Relaxed point defects in V11Hf9Si10 (Pmm2)

Each is one defect in a periodic cell, named by the atoms that it adds and removes. Nearby atoms may have rearranged, and its site needn't be the most stable one. Unless it was free, the lattice is the bulk crystal's, which may come from another functional.

Cu in place of one Hf atom (CuHf35Si40V44), relaxed in r2SCAN:
120
Lattice="0 7.2738 -7.1199 0 0 -14.2397 -18.0362 14.5475 -14.2397" pbc="T T T"
Hf -16.275 19.98 -32.988
V -18.027 18.174 -31.028
Hf -14.51 18.184 -31.034
Si -12.68 16.366 -30.251
Si -16.385 20.003 -30.291
V -14.523 16.366 -28.501
V -16.294 18.175 -28.497
V -18.007 16.366 -28.418
V -18.023 19.979 -28.414
Si -10.855 14.547 -26.728
Si -14.518 14.564 -26.718
Si -14.518 18.168 -26.718
Si -17.957 14.604 -26.592
Si -17.957 18.128 -26.592
Cu -16.172 16.366 -26.106
Hf -12.696 12.74 -25.925
Hf -9.023 12.729 -25.917
Hf -12.682 16.366 -25.919
Hf -16.275 20.025 -25.868
Hf -10.858 10.916 -23.931
Hf -7.191 10.91 -23.927
Hf -10.852 14.55 -23.933
Hf -14.529 14.552 -23.927
Hf -14.529 18.18 -23.927
Si -16.43 16.366 -23.218
Si -16.385 20.003 -23.171
Si -9.026 9.092 -23.127
Si -5.359 9.092 -23.121
Si -12.688 12.737 -23.13
Si -9.022 12.732 -23.124
Si -12.691 16.366 -23.144
V -5.361 7.28 -21.352
V -10.853 9.092 -21.367
V -7.197 9.092 -21.365
V -3.511 9.092 -21.362
V -12.699 10.914 -21.365
V -9.024 10.913 -21.361
V -5.361 10.904 -21.352
V -14.532 12.735 -21.38
V -10.856 12.73 -21.371
V -7.191 12.729 -21.361
V -9.021 14.548 -21.36
V -16.324 14.558 -21.377
V -12.692 14.558 -21.377
V -14.553 16.366 -21.402
V -16.324 18.174 -21.377
V -1.7 7.292 -21.339
V -18.023 20.027 -21.294
Si -7.194 7.275 -19.599
Si -3.542 7.284 -19.588
Si -10.855 10.911 -19.608
Si -7.194 10.91 -19.599
Si -10.859 14.543 -19.609
Si -14.494 14.558 -19.614
Si -14.494 18.174 -19.614
Hf -5.363 5.459 -18.787
Hf -1.726 5.484 -18.75
Hf -9.025 9.092 -18.798
Hf -5.369 9.092 -18.783
Hf -12.696 12.718 -18.805
Hf -9.023 12.729 -18.797
Hf -16.286 16.366 -18.755
Hf -12.675 16.366 -18.801
Hf -3.523 3.635 -16.789
V -0.033 7.24 -16.772
Hf -7.186 7.274 -16.803
Hf -3.525 7.27 -16.782
Hf -10.852 10.909 -16.813
Hf -7.186 10.91 -16.803
Hf -14.51 14.548 -16.795
Hf -10.858 14.543 -16.811
V -18.027 14.557 -16.788
Si -1.652 5.433 -16.026
Si -5.357 5.451 -15.995
Si -9.019 9.092 -16.003
Si -5.353 9.092 -15.991
Si -12.688 12.722 -16.01
Si -9.022 12.727 -16.004
Si -16.373 16.366 -16.047
V -10.853 9.092 -14.253
V -12.692 10.901 -14.257
V -14.532 12.723 -14.26
V -10.856 12.728 -14.252
V -16.294 14.556 -14.257
V -1.7 3.619 -14.219
V -3.504 5.432 -14.244
V -5.349 7.268 -14.234
V -1.72 7.255 -14.246
V -7.186 9.092 -14.243
V -3.499 9.092 -14.241
V -9.021 10.91 -14.24
V -5.349 10.916 -14.234
V -7.191 12.73 -14.241
V -12.699 14.544 -14.245
V -9.024 14.545 -14.241
Si -3.542 3.627 -12.468
Si -7.189 7.274 -12.481
Si -3.535 7.259 -12.476
Si -10.859 10.915 -12.489
Si -7.189 10.91 -12.481
Si -0.003 7.272 -12.401
Hf -5.363 5.452 -11.667
Hf -9.026 9.092 -11.681
Hf -5.355 9.092 -11.674
Hf -1.731 1.818 -11.604
Hf -1.726 5.427 -11.63
Hf -3.525 3.641 -9.662
V -0.033 3.67 -9.652
Hf -7.191 7.274 -9.687
Hf -3.523 7.276 -9.669
Si -1.656 1.818 -8.91
Si -5.357 5.46 -8.875
Si -1.652 5.477 -8.906
V -0.007 1.818 -7.062
V -1.72 3.655 -7.126
V -3.504 5.479 -7.124
Si -3.535 3.652 -5.356
Si -0.003 3.638 -5.281
Hf -1.755 1.818 -4.509
Si -1.644 1.818 -1.794

Cu in place of one V atom (CuHf36Si40V43), relaxed in r2SCAN:
120
Lattice="0 7.2738 -7.1199 0 0 -14.2397 -18.0362 14.5475 -14.2397" pbc="T T T"
Hf -16.276 20.007 -33.007
Hf -14.5 18.188 -31.034
Si -16.384 20.009 -30.291
Si -12.678 16.383 -30.185
V -14.563 16.406 -28.496
V -16.303 18.198 -28.485
Si -14.5 14.548 -26.783
Si -10.832 14.548 -26.782
Si -14.484 18.201 -26.717
Hf -12.669 12.728 -25.961
Hf -12.669 16.367 -25.961
Hf -9.019 12.733 -25.926
Hf -16.276 16.362 -25.887
Hf -16.286 20.007 -25.866
Hf -14.51 14.548 -23.95
Hf -10.843 14.548 -23.961
Hf -10.854 10.914 -23.926
Hf -7.186 10.914 -23.929
Hf -14.5 18.181 -23.914
Si -16.384 16.359 -23.171
Si -16.391 19.996 -23.16
Si -9.009 9.098 -23.122
Si -5.355 9.095 -23.124
Si -12.677 12.746 -23.145
Si -9.018 12.734 -23.133
Si -12.677 16.349 -23.145
V -10.813 9.137 -21.365
V -7.176 9.103 -21.362
V -3.511 9.094 -21.372
V -9.017 10.922 -21.359
V -5.359 10.917 -21.359
V -12.679 10.976 -21.357
V -7.191 12.731 -21.366
V -14.527 12.758 -21.379
V -10.841 12.755 -21.369
V -16.314 14.548 -21.363
V -12.675 14.548 -21.353
V -14.527 16.337 -21.379
V -16.303 18.171 -21.365
Si -7.183 7.274 -19.6
Si -3.549 7.274 -19.601
Si -10.847 10.928 -19.6
Si -7.19 10.913 -19.6
Si -14.489 14.548 -19.58
Si -10.842 14.548 -19.582
Si -14.484 18.167 -19.598
Si -0.007 7.274 -19.517
Hf -5.365 5.454 -18.792
Hf -1.757 5.453 -18.753
Hf -9.019 9.088 -18.806
Hf -5.365 9.093 -18.792
Hf -12.67 12.739 -18.763
Hf -9.014 12.731 -18.787
Hf -12.67 16.356 -18.763
Hf -16.286 16.362 -18.747
Hf -3.529 3.64 -16.797
V -0.001 3.641 -16.805
Hf -7.182 7.274 -16.81
Hf -3.53 7.274 -16.796
V -0.008 7.274 -16.809
Hf -10.854 10.907 -16.806
Hf -7.186 10.907 -16.809
Hf -10.845 14.548 -16.761
Hf -14.51 14.548 -16.746
Si -5.357 5.458 -16.003
Si -1.655 5.459 -16.041
Si -9.018 9.087 -16.014
Si -5.357 9.09 -16.003
Si -9.009 12.724 -16.002
Si -16.391 16.373 -16.04
Si -12.678 12.712 -15.946
V -3.513 5.462 -14.251
V -3.513 9.086 -14.251
V -14.563 12.689 -14.256
V -16.359 14.548 -14.259
V -0.012 1.831 -14.183
V -1.733 3.645 -14.245
V -0.001 5.458 -14.188
V -9.011 7.274 -14.237
V -5.352 7.274 -14.239
V -1.737 7.274 -14.244
V -10.841 9.067 -14.249
V -7.191 9.091 -14.246
V -12.679 10.845 -14.237
V -9.017 10.899 -14.239
V -5.359 10.904 -14.24
V -10.813 12.684 -14.246
V -7.176 12.719 -14.242
Cu -12.675 14.548 -14.245
Si -3.551 3.639 -12.48
Si -7.186 7.274 -12.481
Si -3.551 7.274 -12.475
Si -10.847 10.893 -12.48
Si -7.19 10.908 -12.48
Si 0 3.639 -12.396
Si -0.006 7.274 -12.399
Hf -5.365 5.455 -11.671
Hf -9.014 9.09 -11.667
Hf -5.365 9.092 -11.671
Hf -1.757 1.82 -11.633
Hf -1.758 5.456 -11.633
Hf -3.529 3.633 -9.677
V -0.001 3.633 -9.685
Hf -7.183 7.274 -9.688
Hf -3.529 7.274 -9.673
V -0.005 7.274 -9.686
Si -1.655 1.815 -8.921
Si -5.355 5.452 -8.884
Si -1.655 5.453 -8.922
V -0.001 1.816 -7.069
V -1.733 3.628 -7.125
V -0.012 5.443 -7.063
V -3.511 5.453 -7.132
V -8.971 7.274 -7.131
V -5.361 7.274 -7.122
V -1.728 7.274 -7.128
Si -3.551 3.635 -5.36
Si 0 3.634 -5.276
Hf -1.758 1.818 -4.513
Si -1.655 1.821 -1.802

Cu in place of one Si atom (CuHf36Si39V44, net moment 0.7 μB), relaxed in r2SCAN:
120
Lattice="0 7.2738 -7.1199 0 0 -14.2397 -18.0362 14.5475 -14.2397" pbc="T T T"
Hf -16.304 20.022 -32.986
Hf -14.505 18.187 -31.036
Si -16.379 19.997 -30.272
Si -12.677 16.367 -30.245
V -14.523 16.364 -28.493
V -16.307 18.17 -28.489
Si -14.499 14.548 -26.719
Si -10.846 14.548 -26.724
Si -14.492 18.175 -26.717
Hf -12.67 12.733 -25.911
Hf -9.018 12.731 -25.916
Hf -16.304 16.347 -25.866
Hf -12.67 16.362 -25.911
Hf -16.284 19.999 -25.88
Hf -10.847 10.911 -23.927
Hf -7.189 10.911 -23.927
Hf -14.507 14.548 -23.911
Hf -10.847 14.548 -23.927
Hf -14.505 18.182 -23.916
Si -16.379 16.372 -23.152
Si -16.38 19.998 -23.173
Si -9.018 9.092 -23.123
Si -5.359 9.094 -23.125
Si -12.676 12.729 -23.122
Si -9.018 12.729 -23.121
Si -12.676 16.366 -23.122
V -10.848 9.092 -21.365
V -7.188 9.092 -21.365
V -3.513 9.091 -21.373
V -12.677 10.91 -21.361
V -9.018 10.909 -21.36
V -5.36 10.91 -21.361
V -14.524 12.724 -21.371
V -10.847 12.729 -21.363
V -7.189 12.729 -21.363
V -16.307 14.548 -21.36
V -12.678 14.548 -21.359
V -14.524 16.371 -21.371
V -16.307 18.199 -21.369
Si -7.19 7.274 -19.604
Si -3.538 7.274 -19.599
Si -10.846 10.909 -19.603
Si -7.19 10.909 -19.603
Si -14.487 14.548 -19.602
Si -10.847 14.548 -19.601
Si -14.492 18.193 -19.597
Hf -5.366 5.459 -18.792
Hf -9.018 9.09 -18.796
Hf -5.366 9.088 -18.792
Hf -12.672 12.726 -18.795
Hf -9.018 12.729 -18.796
Hf -16.284 16.37 -18.76
Hf -12.672 16.369 -18.795
Hf -1.732 5.474 -18.746
Hf -3.532 3.64 -16.797
V 0 3.64 -16.811
Hf -7.189 7.274 -16.807
Hf -3.53 7.274 -16.791
Hf -10.847 10.91 -16.807
Hf -7.189 10.91 -16.807
Hf -14.507 14.548 -16.797
Hf -10.848 14.548 -16.807
Si -16.38 16.37 -16.053
Si -1.658 5.449 -16.033
Si -5.36 5.456 -16.002
Si -9.018 9.092 -16.001
Si -5.36 9.092 -16.002
Si -12.677 12.728 -16.005
Si -9.018 12.73 -16.003
V -3.512 5.45 -14.251
V -3.512 9.097 -14.251
V -14.523 12.731 -14.253
V -16.287 14.548 -14.282
V 0 1.803 -14.213
V -1.729 3.623 -14.249
V 0 5.444 -14.181
V -9.018 7.274 -14.239
V -5.358 7.274 -14.239
V -1.729 7.274 -14.241
V -10.847 9.092 -14.243
V -7.189 9.092 -14.243
V -12.677 10.911 -14.241
V -9.018 10.912 -14.241
V -5.36 10.911 -14.241
V -10.848 12.729 -14.245
V -7.188 12.729 -14.245
V -12.685 14.548 -14.241
Si -3.545 3.628 -12.477
Si -7.189 7.274 -12.482
Si -3.549 7.274 -12.482
Si -10.846 10.912 -12.483
Si -7.19 10.912 -12.483
Cu 0 0 -12.389
Si 0 3.623 -12.41
Hf -5.364 5.452 -11.675
Hf -9.018 9.093 -11.676
Hf -5.364 9.095 -11.675
Hf -1.732 1.8 -11.626
Hf -1.752 5.452 -11.64
Hf -3.532 3.634 -9.677
V 0 3.633 -9.691
Hf -7.188 7.274 -9.687
Hf -3.529 7.274 -9.677
V 0 0 -9.626
Si -1.658 1.824 -8.913
Si -5.359 5.454 -8.885
Si -1.657 5.451 -8.933
V -1.749 7.274 -7.162
V 0 1.829 -7.062
V -1.729 3.651 -7.129
V -3.513 5.457 -7.134
V 0 5.471 -7.093
V -9.018 7.274 -7.12
V -5.351 7.274 -7.122
Si -3.545 3.646 -5.358
Si 0 0 -5.284
Si 0 3.651 -5.291
Hf -1.752 1.822 -4.52
V 0 0 -2.555
Si -1.657 1.823 -1.814
